Relaxed structures: amorphous SiO2/HfO2 with an oxide layer of 75% Rb and 25% Sn

Each slab has the added oxide between SiO2 below and HfO2 above. Learned potentials melted, quenched and relaxed it. DFT then relaxed only its middle, for up to 12 steps.

A slab (Hf24O103Rb6Si24Sn2), relaxed in r2SCAN:
159
Lattice="10.5 0 0 0 10.5 0 0 0 29" pbc="T T F"
O 6.117 7.909 5.112
O 3.55 8.438 5.05
O 0.806 8.001 5.245
O 8.722 7.001 5.283
O 2.307 5.9 5.492
O 5.354 0.035 5.709
Si 2.321 7.546 5.672
Si 4.986 8.916 5.737
O 6.654 5.325 5.753
Si 7.18 6.887 5.843
O 6.625 2.439 6.114
Si 10.06 7.42 6.149
Si 6.469 0.862 6.634
O 7.717 10.283 6.578
O 0.992 3.598 6.685
Si 6.401 3.985 6.695
Si 1.484 5.181 6.74
O 0.138 6.085 6.91
O 9.618 8.591 7.201
O 4.889 4.062 7.265
O 7.299 7.582 7.328
O 2.421 7.739 7.287
O 4.834 8.659 7.343
Si 8.091 9.01 7.565
O 7.447 4.266 7.894
Si 1.266 2.675 8.02
O 2.571 5.163 7.966
O 0.709 1.144 8.133
Si 3.432 8.661 8.137
O 2.777 10.134 8.13
O 2.889 2.609 8.211
O 6.251 1.048 8.259
Si 3.678 4.028 8.331
Si 1.505 0.049 9.028
O 7.676 9.419 9.06
O 0.67 3.427 9.338
Si 7.413 4.892 9.415
O 0.6 9.295 9.379
Si 6.874 0.249 9.546
O 3.643 8.165 9.624
O 8.757 5.738 9.655
O 6.099 5.859 9.79
O 0.634 6.928 9.829
O 4.109 4.232 9.871
O 2.031 0.669 10.425
O 7.975 0.935 10.501
O 5.599 10.395 10.457
O 7.356 3.747 10.567
Si 10.027 6.072 10.605
Si 4.858 5.342 10.764
Si 0.335 8.405 10.763
Si 0.574 3.288 10.947
Si 3.283 7.942 11.163
O 10.069 2.079 11.327
O 0.067 4.752 11.419
O 3.814 6.423 11.4
Si 9.249 0.701 11.498
O 9.973 9.783 11.463
O 9.703 7.353 11.611
O 1.789 8.316 11.628
O 1.926 2.862 11.774
Si 2.307 1.256 11.905
Si 4.91 10.375 11.908
O 4.294 8.884 12.047
O 3.934 1.131 12.111
O 5.529 4.776 12.121
Si 7.021 4.044 12.164
Rb 7.078 7.496 12.491
O 6.615 2.582 12.774
O 8.622 0.83 13.031
O 8.052 4.881 12.989
O 6.128 10.484 13.029
O 1.577 0.513 13.111
Si 7.128 1.258 13.46
Rb 10.357 6.449 14.324
O 3.908 9.936 14.531
Rb 9.873 3.144 14.799
Rb 3.552 3.239 14.926
Rb 3.668 6.872 14.981
Sn 2.06 10.345 15.019
O 6.967 1.24 15.058
Rb 9.211 9.552 15.238
Hf 5.624 10.187 15.355
O 1.307 8.614 15.453
O 1.6 4.972 15.593
O 6.497 8.511 15.598
O 1.425 1.538 15.666
O 5.167 0.186 17.147
O 0.122 6.808 17.324
O 0.133 3.237 17.401
O 5.408 3.296 17.396
O 5.404 6.582 17.404
O 2.612 10.172 17.352
O 0.07 10.268 17.417
O 2.668 3.207 17.539
O 7.899 3.262 17.486
Hf 1.393 5.01 17.508
O 7.921 6.626 17.473
O 2.67 6.874 17.478
O 7.712 10.231 17.529
Sn 1.316 8.486 17.65
Hf 6.706 8.257 17.709
Hf 1.296 1.565 17.756
Hf 6.629 1.606 17.882
Hf 6.595 4.953 17.933
O 5.149 8.598 18.937
Hf 4.003 3.278 19.002
Hf 9.321 3.286 18.985
Hf 9.352 6.731 18.978
Hf 3.982 6.753 18.979
Hf 9.241 10.237 18.985
Hf 3.936 10.28 18.952
O 10.412 5.016 19.143
O 10.359 1.499 19.236
O 10.406 8.508 19.208
O 5.175 1.506 19.266
O 5.189 4.983 19.34
O 2.623 1.437 19.407
O 2.68 5.041 19.367
O 7.886 8.433 19.403
O 2.656 8.556 19.43
O 7.871 1.52 19.451
O 7.89 4.979 19.476
O 3.784 3.258 21.11
O 9.033 3.255 21.109
O 3.785 6.747 21.109
O 9.033 6.752 21.108
O 3.787 10.248 21.104
O 9.039 10.25 21.108
O 1.254 3.251 21.299
O 6.504 3.252 21.303
O 1.255 6.75 21.3
O 6.505 6.75 21.305
O 6.51 10.249 21.297
O 1.259 10.251 21.307
Hf 2.371 1.502 21.589
Hf 7.622 1.502 21.585
Hf 2.374 5.002 21.591
Hf 7.623 5.001 21.591
Hf 2.374 8.499 21.587
Hf 7.625 8.5 21.59
Hf 5.036 3.251 22.696
Hf 10.285 3.251 22.694
Hf 5.036 6.749 22.697
Hf 10.287 6.75 22.694
Hf 5.039 10.248 22.689
Hf 10.286 10.25 22.696
O 0.93 1.502 23.118
O 3.739 1.503 23.06
O 6.181 1.498 23.11
O 8.987 1.504 23.061
O 0.934 4.998 23.117
O 3.74 5.008 23.069
O 6.184 4.997 23.121
O 8.991 5.008 23.067
O 0.936 8.498 23.117
O 3.743 8.501 23.059
O 6.186 8.502 23.117
O 8.993 8.503 23.066

A slab (Hf24O103Rb6Si24Sn2), relaxed in r2SCAN:
159
Lattice="10.5 0 0 0 10.5 0 0 0 30" pbc="T T F"
O 10.174 3.996 5.5
O 0.719 6.55 5.568
O 10.313 9.225 5.661
O 7.575 3.194 5.802
O 9.475 1.37 5.891
O 2.319 4.42 5.878
O 6.128 1.006 5.978
Si 0.816 5 6.132
Si 9.132 2.937 6.208
O 4.923 3.544 6.153
Si 0.765 8.012 6.271
O 2.261 8.677 6.332
O 4.152 6.164 6.421
Si 10.264 0.127 6.545
Si 6.217 2.586 6.479
O 5.412 8.695 6.555
O 3.888 0.28 6.731
Si 3.755 4.588 6.651
O 1.303 0.606 6.761
Si 5.433 10.312 6.872
Si 2.505 10.096 7.134
Si 4.936 7.294 7.297
O 0.504 5.069 7.73
O 6.242 6.45 7.744
O 9.269 3.171 7.813
O 0.287 7.834 7.816
O 9.679 10.195 8.008
O 6.409 2.52 8.104
O 3.454 4.271 8.215
O 8.171 8.088 8.165
O 6.099 10.469 8.355
Si 9.75 4.507 8.598
O 4.032 7.667 8.601
Si 9.619 8.668 8.566
O 8.523 5.543 8.724
Si 7.463 6.754 8.737
O 2.544 9.824 8.726
Si 6.594 1.3 9.165
Si 2.775 8.138 9.49
O 2.318 6.493 9.642
Si 3.119 5.022 9.723
O 7.97 0.68 9.768
O 10.049 4.017 10.07
O 6.92 7.279 10.143
O 9.753 9.091 10.135
O 10.287 1.365 10.525
O 5.84 1.827 10.487
Si 9.244 0.102 10.607
O 2.186 4.056 10.641
O 4.565 5.091 10.555
Rb 2.936 1.126 10.848
O 2.52 8.696 10.973
Si 9.786 2.82 11.121
O 8.206 2.776 11.507
Si 6.309 7.551 11.605
O 4.74 7.866 11.6
Si 6.694 2.265 11.827
Si 5.26 4.98 12.05
O 8.934 10.44 12.174
O 0.215 3.233 12.349
Si 1.753 3.832 12.263
O 6.48 6.06 12.26
O 5.866 3.516 12.399
Si 3.472 8.615 12.355
O 7.045 8.745 12.38
O 6.675 1 12.829
O 2.74 2.855 12.961
O 1.609 5.31 12.963
O 3.719 10.016 12.967
Si 7.615 10.14 13.103
O 4.236 5.335 13.21
O 2.829 7.558 13.444
Si 2.862 5.962 13.764
Rb 4.256 1.582 14.582
O 7.852 9.92 14.622
Rb 7.993 7.203 14.72
O 2.827 5.618 15.333
O 6.256 5.115 15.774
Rb 0.983 3.627 16.396
Rb 1.729 8.162 16.502
Rb 7.176 1.187 16.611
Sn 4.435 5.195 16.612
O 3.852 3.389 17.095
O 8.718 3.458 17.315
Sn 7.52 5.022 17.342
O 8.733 6.597 17.287
O 4.15 6.985 17.288
O 5.736 4.877 18.483
O 0.18 5.025 18.941
O 0.099 8.677 18.947
O 5.373 1.502 18.973
O 0.096 1.564 18.991
O 2.86 1.541 19.069
O 2.825 8.738 19.082
O 8.118 8.718 19.129
O 5.342 8.776 19.094
O 8.113 1.482 19.153
Hf 4.102 3.232 19.183
O 3.093 5.151 19.158
O 8.165 5.107 19.322
Hf 9.358 6.941 19.272
Hf 4.081 7.081 19.287
Hf 9.404 3.292 19.355
Hf 9.418 10.357 19.535
Hf 4.176 10.398 19.568
Hf 1.518 5.098 20.512
Hf 1.484 1.637 20.585
Hf 6.723 1.622 20.601
O 5.603 6.771 20.615
Hf 1.449 8.593 20.597
Hf 6.751 8.618 20.597
O 5.556 3.399 20.676
Hf 6.69 5.074 20.657
O 0.357 6.849 20.713
O 0.359 3.352 20.823
O 0.343 10.358 20.922
O 2.869 3.312 20.964
O 8.105 3.299 21.041
O 2.849 6.948 21.021
O 8.117 6.931 21.027
O 5.594 10.406 20.989
O 8.113 10.349 21.102
O 2.858 10.38 21.094
O 1.709 1.624 22.719
O 6.959 1.626 22.723
O 1.7 5.11 22.722
O 6.95 5.11 22.723
O 1.707 8.614 22.721
O 6.959 8.614 22.721
O 4.234 1.619 22.916
O 9.483 1.616 22.913
O 4.226 5.118 22.922
O 9.477 5.112 22.918
O 4.229 8.615 22.917
O 9.483 8.611 22.91
Hf 3.113 3.367 23.208
Hf 8.36 3.363 23.209
Hf 3.113 6.866 23.209
Hf 8.365 6.862 23.206
Hf 3.119 10.369 23.205
Hf 8.37 10.363 23.203
Hf 0.45 1.615 24.301
Hf 5.701 1.619 24.306
Hf 0.445 5.111 24.305
Hf 5.697 5.116 24.309
Hf 0.449 8.611 24.301
Hf 5.699 8.616 24.303
O 1.737 3.364 24.679
O 4.546 3.367 24.738
O 6.987 3.367 24.684
O 9.795 3.362 24.735
O 1.737 6.863 24.676
O 4.548 6.87 24.739
O 6.989 6.864 24.674
O 9.798 6.864 24.734
O 1.741 10.367 24.67
O 4.553 10.367 24.731
O 6.992 10.368 24.67
O 9.802 10.361 24.728

A slab (Hf24O103Rb6Si24Sn2), relaxed in r2SCAN:
159
Lattice="10.5 0 0 0 10.5 0 0 0 29" pbc="T T F"
O 3.506 0.895 5.066
O 6.03 0.002 5.193
O 0.724 1.404 5.216
O 8.492 1.073 5.294
O 3.828 8.836 5.505
Si 4.524 10.298 5.729
Si 2.151 1.126 5.949
Si 7.138 0.727 6.139
Si 9.848 1.529 6.073
O 7.426 4.479 6.122
O 1.508 7.546 6.066
O 4.62 3.964 6.178
O 1.972 4.996 6.275
O 9.909 5.659 6.356
O 9.697 3.078 6.48
Si 2.565 8.672 6.549
O 6.497 2.115 6.709
Si 0.924 6.165 6.74
O 1.912 10.171 6.67
O 2.488 2.455 6.845
Si 6.124 3.7 6.781
Si 3.104 3.962 6.845
Si 8.919 4.444 6.828
O 7.571 10.186 7.322
O 4.598 0.019 7.367
O 9.974 0.565 7.386
O 3.237 8.404 8.023
Si 8.942 10.105 8.204
O 6.092 4.233 8.324
O 3.309 4.565 8.31
O 0.801 6.593 8.309
O 8.658 4.427 8.446
O 9.435 8.549 8.439
Si 4.135 9.627 8.652
Si 7.375 3.935 9.292
Si 10.26 7.428 9.262
O 5.17 8.749 9.536
O 9.098 0.327 9.672
O 7.343 2.361 9.664
O 3.518 0.086 9.814
Si 3.252 4.929 9.89
O 3.74 6.484 9.887
O 9.101 6.624 10.016
O 6.452 6.848 10.324
O 0.686 8.206 10.325
Si 4.963 7.385 10.408
O 1.793 4.544 10.475
O 7.525 4.651 10.706
O 4.396 4.26 10.849
O 5.974 0.504 10.879
Si 7.817 6.219 10.906
Si 9.764 1.1 10.968
O 10.495 2.559 10.967
Si 7.004 1.747 11.125
Si 4.356 0.49 11.154
O 3.788 1.916 11.585
Si 0.788 3.93 11.655
O 0.246 10.489 11.651
Si 0.586 8.876 11.778
O 8.374 1.266 11.869
O 4.58 7.645 11.989
O 6.217 2.765 12.086
Si 4.641 3.216 12.059
O 10.327 5.115 12.148
O 7.886 6.627 12.435
O 2.062 8.693 12.398
O 4.183 10.104 12.503
O 9.988 8.286 12.762
O 1.693 3.343 12.851
Si 3.602 8.607 12.883
Rb 7.187 9.22 13.12
O 4.391 3.668 13.547
Sn 9.537 6.447 13.555
Rb 1.691 0.697 13.889
Rb 5.87 5.899 14.306
O 3.745 8.403 14.447
Sn 2.639 3.919 14.563
O 8.96 5.026 14.798
O 0.607 6.885 14.926
O 3.249 5.692 15.05
O 8.095 7.553 15.084
O 0.893 3.872 15.561
O 2.777 2.264 15.677
Rb 9.942 9.491 15.803
Hf 2.491 7.292 16.046
Rb 4.507 0.243 16.103
Rb 7.586 2.942 16.171
Hf 10.286 5.442 16.26
Si 7.675 7.393 16.648
O 2.009 9.165 16.735
Hf 1.296 2.559 17.142
O 6.616 6.235 17.079
O 7.003 8.834 17.058
O 10.323 1.202 17.233
O 1.443 6.043 17.25
O 9.135 6.866 17.421
O 9.899 3.916 17.489
O 3.493 7.403 17.88
O 6.194 0.779 18.087
O 2.667 0.999 18.144
O 2.524 3.819 18.342
O 6.407 3.83 18.422
O 9.68 9.227 18.485
Hf 2.487 9.27 18.681
Hf 6.443 9.39 18.935
Hf 6.362 5.709 19.042
Hf 2.543 5.903 19.031
Hf 9.838 0.643 19.151
Hf 9.656 7.529 19.345
Hf 6.413 2.149 19.45
O 8.49 2.288 19.391
O 0.656 2.385 19.415
Hf 9.725 3.844 19.423
O 7.464 7.62 19.383
O 1.272 7.678 19.357
O 4.445 9.576 19.547
Hf 2.786 2.237 19.647
O 4.46 5.461 19.737
O 0.777 5.126 19.874
O 8.186 5.119 19.857
O 1.093 10.309 19.873
O 7.9 10.377 19.889
O 4.601 2.573 20.095
O 2.73 6.384 21.448
O 6.235 6.383 21.444
O 9.745 6.383 21.448
O 2.739 1.132 21.456
O 6.242 1.133 21.457
O 9.743 1.134 21.452
O 2.742 3.856 21.649
O 6.246 3.858 21.646
O 2.737 9.108 21.649
O 6.239 9.107 21.64
O 9.738 9.108 21.643
O 9.744 3.857 21.651
Hf 0.992 4.974 21.936
Hf 4.492 4.973 21.93
Hf 7.995 4.972 21.933
Hf 0.988 10.225 21.937
Hf 4.489 10.225 21.94
Hf 7.99 10.225 21.936
Hf 2.743 2.387 23.039
Hf 6.245 2.39 23.039
Hf 9.744 2.386 23.04
Hf 2.735 7.635 23.034
Hf 6.237 7.637 23.029
Hf 9.738 7.639 23.033
O 0.991 1.094 23.411
O 4.492 1.095 23.413
O 7.997 1.094 23.41
O 0.989 6.345 23.41
O 4.485 6.344 23.399
O 7.988 6.346 23.4
O 0.995 3.537 23.467
O 4.496 3.537 23.459
O 7.993 3.537 23.466
O 0.984 8.787 23.463
O 4.49 8.784 23.461
O 7.985 8.787 23.46

A slab (Hf24O103Rb6Si24Sn2), relaxed in r2SCAN:
159
Lattice="10.5 0 0 0 10.5 0 0 0 29" pbc="T T F"
O 3.889 1.062 5.141
O 4.682 3.587 5.057
O 5.248 6.187 5.134
O 7.399 4.626 5.169
O 4.439 8.883 5.231
O 2.062 2.992 5.494
O 0.279 1.008 5.574
Si 5.783 4.693 5.552
O 9.86 3.636 5.745
Si 3.622 2.554 5.78
O 8.658 9.953 5.83
O 9.553 6.292 5.903
Si 5.192 7.603 5.929
Si 4.602 10.347 5.938
O 6.201 0.14 6.106
Si 0.587 2.57 6.066
Si 8.778 4.847 6.069
O 6.732 8.081 6.206
O 0.325 8.695 6.341
Si 10.162 10.208 6.371
Si 7.301 9.563 6.609
Si 10.303 7.266 6.995
O 5.727 4.439 7.145
O 4.367 7.405 7.299
O 3.867 2.398 7.4
O 4.069 10.345 7.484
O 8.222 4.952 7.616
O 1.017 6.368 7.611
O 0.714 2.523 7.681
O 10.142 0.188 7.925
O 9.318 7.638 8.239
O 7.586 9.566 8.211
Si 6.739 4.906 8.302
Si 4.22 1.172 8.426
Si 10.347 1.604 8.692
Si 4.479 6.776 8.773
O 8.912 2.29 8.969
O 5.9 6.066 8.986
O 5.683 1.388 9.101
O 3.198 5.842 9.086
Si 1.578 6.063 9.095
Si 8.464 8.63 9.245
O 6.879 3.872 9.522
O 3.255 0.859 9.696
O 4.699 8.095 9.69
O 0.889 4.754 9.788
O 0.685 1.576 10.039
O 1.26 7.336 10.039
Si 8.108 3.052 10.14
O 7.38 7.78 10.129
O 9.34 9.455 10.323
Si 6.109 1.043 10.647
Si 5.971 8.375 10.689
O 6.272 9.964 10.806
O 9.043 4.127 10.928
O 7.402 1.92 11.074
Si 0.096 4.532 11.205
Si 3.466 0.633 11.302
O 4.859 1.445 11.635
Si 0.759 1.671 11.65
Si 1.187 7.313 11.662
O 3.55 9.616 11.79
O 0.365 5.907 12.05
Si 9.611 9.605 11.981
O 2.283 1.365 12.095
O 0.654 3.266 12.059
O 5.377 7.74 12.06
O 10.138 0.672 12.165
O 2.706 7.178 12.244
O 0.453 8.612 12.21
Rb 3.934 4.318 12.488
Si 3.915 8.255 12.644
O 8.484 9.231 12.979
O 4.031 8.478 14.188
O 0.937 0.106 14.756
O 4.413 5.486 14.751
Rb 0.126 8.268 15.188
Rb 7.535 10.176 15.401
Rb 3.828 0.24 15.628
Rb 1.355 4.955 15.733
Rb 7.303 5.208 15.668
Hf 4.291 7.064 15.759
Sn 0.629 1.515 15.963
O 9.521 2.634 16.172
O 6.103 7.801 16.237
O 2.329 2.486 16.271
O 2.392 7.48 16.32
O 4.422 6.462 17.853
O 0.577 1.195 17.976
O 7.569 3.842 18.019
O 0.585 9.029 18.036
O 4.131 8.993 18.034
O 7.87 9.101 18.026
O 4.303 1.286 18.131
O 7.587 1.338 18.059
O 0.715 3.719 18.145
O 4.284 3.785 18.051
O 0.494 6.495 18.098
O 7.814 6.58 18.113
Hf 9.334 2.682 18.302
Sn 2.346 7.906 18.275
Hf 6.056 7.9 18.27
Hf 2.553 2.675 18.357
Hf 5.937 2.632 18.575
Hf 9.444 7.872 18.625
Hf 4.24 5.275 19.539
Hf 7.723 0.001 19.593
Hf 0.69 5.164 19.601
Hf 7.67 5.234 19.621
Hf 4.18 10.405 19.597
Hf 0.676 10.472 19.613
O 5.982 9.395 19.715
O 9.386 4.119 19.778
O 2.514 4.155 19.806
O 2.39 9.369 19.805
O 2.508 6.654 19.901
O 2.395 1.39 19.984
O 9.435 1.407 19.983
O 5.938 4.101 19.961
O 5.955 6.65 19.998
O 9.46 9.351 20.005
O 5.983 1.372 20.121
O 9.429 6.598 20.152
O 0.704 0.247 21.723
O 4.209 0.245 21.722
O 7.71 0.245 21.727
O 0.693 5.497 21.729
O 4.199 5.495 21.726
O 7.698 5.495 21.726
O 0.702 2.777 21.92
O 4.202 2.775 21.916
O 7.703 2.773 21.923
O 0.704 8.025 21.921
O 4.203 8.024 21.92
O 7.705 8.024 21.922
Hf 2.452 1.662 22.202
Hf 5.952 1.661 22.206
Hf 9.453 1.66 22.209
Hf 2.452 6.911 22.209
Hf 5.953 6.911 22.207
Hf 9.452 6.91 22.21
Hf 0.699 4.247 23.313
Hf 4.199 4.246 23.309
Hf 7.699 4.248 23.311
Hf 0.706 9.498 23.31
Hf 4.206 9.499 23.308
Hf 7.707 9.498 23.313
O 2.455 0.294 23.675
O 5.957 0.296 23.683
O 9.458 0.294 23.685
O 2.451 3.099 23.733
O 5.947 3.103 23.732
O 9.451 3.1 23.737
O 2.444 5.542 23.683
O 5.948 5.545 23.684
O 9.442 5.543 23.687
O 2.456 8.352 23.736
O 5.954 8.354 23.732
O 9.456 8.35 23.738

A slab (Hf24O103Rb6Si24Sn2), relaxed in r2SCAN:
159
Lattice="10.5 0 0 0 10.5 0 0 0 30" pbc="T T F"
O 6.951 3.549 5.498
O 6.337 0.711 5.568
O 8.089 6.135 5.824
O 4.456 2.57 5.869
O 9.718 8.455 5.881
Si 6.037 2.273 6.01
O 1.895 8.942 6.032
O 7.079 8.586 6.05
O 0.237 0.528 6.175
Si 8.378 7.651 6.416
O 2.039 2.406 6.505
Si 7.242 4.876 6.471
Si 0.393 9.435 6.474
O 4.548 9.423 6.54
Si 6.135 9.835 6.49
O 3.613 6.975 6.56
O 5.799 5.492 6.864
Si 3.227 8.515 6.888
O 9.952 2.892 6.996
Si 0.662 1.818 7.081
Si 3.451 2.865 7.125
O 3.433 4.455 7.407
Si 4.321 5.8 7.43
O 6.229 2.314 7.608
O 8.01 4.345 7.815
O 8.595 7.397 8.004
O 6.647 10.227 7.987
O 0.296 9.447 8.087
Si 8.977 3.139 8.279
O 3.767 2.085 8.542
O 2.76 8.645 8.461
Si 6.831 1.205 8.608
O 0.946 1.65 8.692
O 8.358 1.677 8.71
O 4.397 6.359 8.927
Si 1.286 8.733 9.149
O 0.512 7.299 9.326
Si 9.384 7.388 9.417
O 9.845 3.56 9.587
O 6.122 0.945 10.04
Si 0.617 2.601 9.955
O 1.987 3.433 10.049
Si 3.345 2.497 10.071
O 8.961 8.794 10.114
O 5.098 8.78 10.26
Si 4.453 7.23 10.36
O 9.003 6.228 10.486
O 1.224 9.617 10.485
O 3.016 1.193 10.933
O 4.389 3.443 10.916
O 2.879 7.201 10.874
Si 5.772 10.105 10.994
Rb 7.111 4.17 11.141
O 0.265 1.639 11.191
O 5.294 6.452 11.504
Si 0.727 0.139 11.635
Si 8.656 9.109 11.662
O 7.214 9.804 11.715
O 4.863 0.258 12.129
Si 9.466 6.327 12.1
Si 2.184 6.416 12.149
O 2.525 4.825 12.201
O 0.589 6.668 12.186
O 9.827 10.061 12.29
Si 3.805 3.855 12.422
Si 3.38 0.852 12.629
O 8.742 7.764 12.573
O 1.839 0.16 12.809
O 8.967 5.118 12.935
O 3.419 2.447 13.127
O 4.923 4.563 13.359
O 5.372 8.511 13.398
O 2.895 6.974 13.499
Sn 4.88 6.598 13.555
O 3.798 0.237 14.217
Si 4.79 9.507 14.552
Rb 5.795 2.23 15.032
Rb 1.534 8.719 15.148
Rb 8.716 9.467 15.095
O 5.496 6.371 15.465
O 6.093 9.982 15.484
Rb 9.509 5.139 15.607
O 4.055 8.579 15.653
O 7.302 3.994 16.742
O 7.622 7.576 16.765
Hf 5.817 8.419 16.801
Hf 5.62 4.992 16.92
O 4.194 3.624 17.04
Rb 3.114 0.54 17.417
O 1.647 2.567 18.324
O 4.198 5.932 18.308
O 4.44 8.666 18.26
O 1.581 8.823 18.289
O 9.352 2.138 18.368
O 9.268 5.667 18.428
O 1.645 5.761 18.441
O 9.333 9.286 18.404
O 6.768 9.431 18.399
O 6.7 5.696 18.534
O 6.816 2.082 18.577
Hf 2.851 4.092 18.606
Hf 8.154 3.841 18.744
Hf 8.262 7.457 18.744
Hf 8.244 0.483 18.942
Sn 2.904 7.457 18.9
O 4.492 0.518 19.833
Hf 0.45 2.177 19.929
O 4.445 3.858 19.892
Hf 0.41 9.263 19.939
Hf 0.248 5.674 20
Hf 5.466 9.272 20.03
Hf 5.566 2.138 20.104
Hf 5.471 5.762 20.114
O 9.715 3.897 20.156
O 9.733 7.477 20.164
O 9.669 0.481 20.292
O 1.629 0.447 20.424
O 4.362 7.463 20.426
O 6.94 7.482 20.365
O 6.963 0.397 20.54
O 1.759 4.019 20.459
O 6.97 3.973 20.46
O 1.684 7.441 20.516
O 0.569 2.208 22.127
O 5.817 2.208 22.134
O 0.569 5.709 22.128
O 5.818 5.708 22.134
O 0.569 9.207 22.129
O 5.819 9.207 22.133
O 3.096 2.203 22.329
O 8.344 2.203 22.329
O 3.096 5.703 22.327
O 8.345 5.704 22.328
O 3.097 9.203 22.325
O 8.347 9.202 22.329
Hf 1.984 0.453 22.613
Hf 7.233 0.452 22.618
Hf 1.984 3.953 22.612
Hf 7.232 3.953 22.618
Hf 1.983 7.453 22.611
Hf 7.232 7.453 22.618
Hf 4.569 2.202 23.718
Hf 9.821 2.203 23.713
Hf 4.568 5.702 23.718
Hf 9.82 5.703 23.714
Hf 4.568 9.202 23.716
Hf 9.821 9.201 23.715
O 0.616 0.457 24.085
O 3.424 0.453 24.14
O 5.864 0.455 24.09
O 8.676 0.453 24.141
O 0.616 3.954 24.084
O 3.423 3.954 24.14
O 5.864 3.955 24.092
O 8.676 3.953 24.14
O 0.617 7.456 24.086
O 3.423 7.453 24.139
O 5.864 7.456 24.091
O 8.675 7.452 24.142

A slab (Hf24O103Rb6Si24Sn2), relaxed in r2SCAN:
159
Lattice="10.5 0 0 0 10.5 0 0 0 29" pbc="T T F"
O 7.549 8.555 5.073
O 10.416 8.448 5.209
O 9.002 6.321 5.254
O 5.518 10.246 5.417
O 6.22 2.295 5.604
Si 8.935 7.883 5.614
O 3.552 1.296 5.714
O 8.865 1.651 5.797
O 2.268 9.375 5.826
O 0.997 1.225 5.943
O 2.024 6.709 5.867
O 0.493 4.634 6.012
Si 5.123 1.172 6.094
O 8.237 4.099 6.064
Si 1.264 8.144 6.113
Si 6.49 9.203 6.152
Si 2.34 0.419 6.348
Si 7.66 2.62 6.316
Si 9.44 5.14 6.282
Si 1.809 5.321 6.733
Si 10.136 1.412 6.767
O 3.163 4.462 7.035
O 5.609 8.139 7.007
O 8.773 8.165 7.222
O 7.305 10.165 7.2
O 9.89 0.076 7.646
O 5.156 1.197 7.732
O 0.75 8.021 7.662
O 10.246 2.674 7.796
O 9.471 5.821 7.76
O 7.465 2.416 7.92
Si 8.641 9.618 7.924
O 2.434 0.303 7.958
O 1.423 5.681 8.286
O 5.323 3.706 8.432
Si 4.047 4.688 8.427
O 4.529 6.225 8.438
Si 0.167 6.698 8.459
Si 5.025 7.752 8.483
Si 6.013 2.256 8.629
O 3.753 8.69 8.899
Si 2.756 9.921 9.293
Si 10.351 2.855 9.479
O 8.974 9.419 9.513
O 3.121 4.443 9.704
O 6.12 7.674 9.656
Rb 7.543 5.337 9.885
O 10.348 7.281 9.89
O 1.314 9.52 9.918
O 1.382 2.428 9.976
O 10.225 4.409 10.041
O 5.947 1.622 10.058
O 9.076 2.159 10.287
Si 10.33 8.88 10.326
O 3.683 0.201 10.402
Si 2.48 3.409 10.769
O 6.272 9.799 10.882
Si 5.203 0.466 10.952
Si 6.481 8.224 11.194
O 7.943 7.633 11.425
O 3.845 2.904 11.462
Si 10.469 4.676 11.695
Si 8.367 2.487 11.786
O 6.815 3.118 11.838
O 1.537 4.166 11.875
O 10.279 9.016 11.911
O 10.287 6.105 12.298
O 5.194 1.072 12.45
O 9.358 3.666 12.355
O 5.529 7.834 12.428
Si 5.214 2.716 12.452
O 8.427 1.244 12.762
Sn 9.2 7.715 13.044
Rb 3.543 5.835 13.137
O 4.959 3.488 13.77
O 8 9.432 13.815
Rb 1.908 9.867 13.768
Si 8.612 0.41 14.186
O 7.822 6.744 14.176
Hf 6.195 8.137 14.423
Rb 7.446 3.973 14.629
O 10.136 0.508 14.74
O 10.256 7.685 14.75
O 4.886 9.404 15.092
O 4.879 6.855 15.188
O 7.893 1.191 15.445
Rb 5.097 1.451 16.05
Sn 8.874 7.066 16.048
O 2.254 8.777 16.188
O 7.305 8.308 16.408
Hf 4.079 8.139 16.537
O 8.035 5.407 16.649
Hf 9.593 1.24 16.706
Rb 1.931 4.737 16.927
O 10.495 2.888 17.3
O 10.276 6.991 17.59
O 10.366 10.086 17.59
O 5.702 3.532 17.794
O 4.948 9.571 17.751
O 5.364 6.698 17.893
Hf 1.292 8.55 17.928
O 2.825 7.178 18.124
Hf 6.818 5.112 18.215
Hf 6.614 8.468 18.427
O 8.721 1.5 18.508
O 3.468 1.629 18.569
O 7.75 6.92 19.014
O 8.447 4.495 19.235
O 2.34 9.623 19.166
Hf 9.889 3.1 19.283
O 3.232 4.663 19.268
O 7.785 9.699 19.273
Hf 4.522 3.084 19.375
Hf 4.117 10.412 19.448
Hf 4.107 6.394 19.525
Hf 9.595 6.423 19.502
Hf 9.586 10.307 19.528
O 0.013 8.346 19.834
O 0.359 4.879 19.888
O 0.267 1.419 20.037
O 5.664 5.018 19.998
O 5.254 8.386 19.993
O 5.501 1.377 20.059
O 4.296 3.152 21.628
O 9.548 3.156 21.618
O 4.297 6.649 21.627
O 9.549 6.648 21.617
O 4.301 10.149 21.625
O 9.552 10.148 21.617
O 1.576 3.144 21.819
O 6.823 3.148 21.822
O 1.576 6.644 21.821
O 6.825 6.647 21.823
O 1.578 10.145 21.816
O 6.826 10.147 21.818
Hf 0.466 1.393 22.101
Hf 5.713 1.397 22.111
Hf 0.462 4.894 22.104
Hf 5.711 4.898 22.113
Hf 0.465 8.393 22.102
Hf 5.714 8.398 22.111
Hf 3.046 3.143 23.212
Hf 8.301 3.147 23.205
Hf 3.048 6.643 23.212
Hf 8.302 6.645 23.206
Hf 3.048 10.143 23.209
Hf 8.302 10.146 23.203
O 1.901 1.392 23.633
O 4.344 1.397 23.583
O 7.156 1.396 23.632
O 9.596 1.399 23.571
O 1.9 4.892 23.634
O 4.341 4.898 23.586
O 7.154 4.897 23.636
O 9.594 4.899 23.578
O 1.901 8.395 23.633
O 4.343 8.396 23.582
O 7.155 8.398 23.634
O 9.596 8.396 23.573
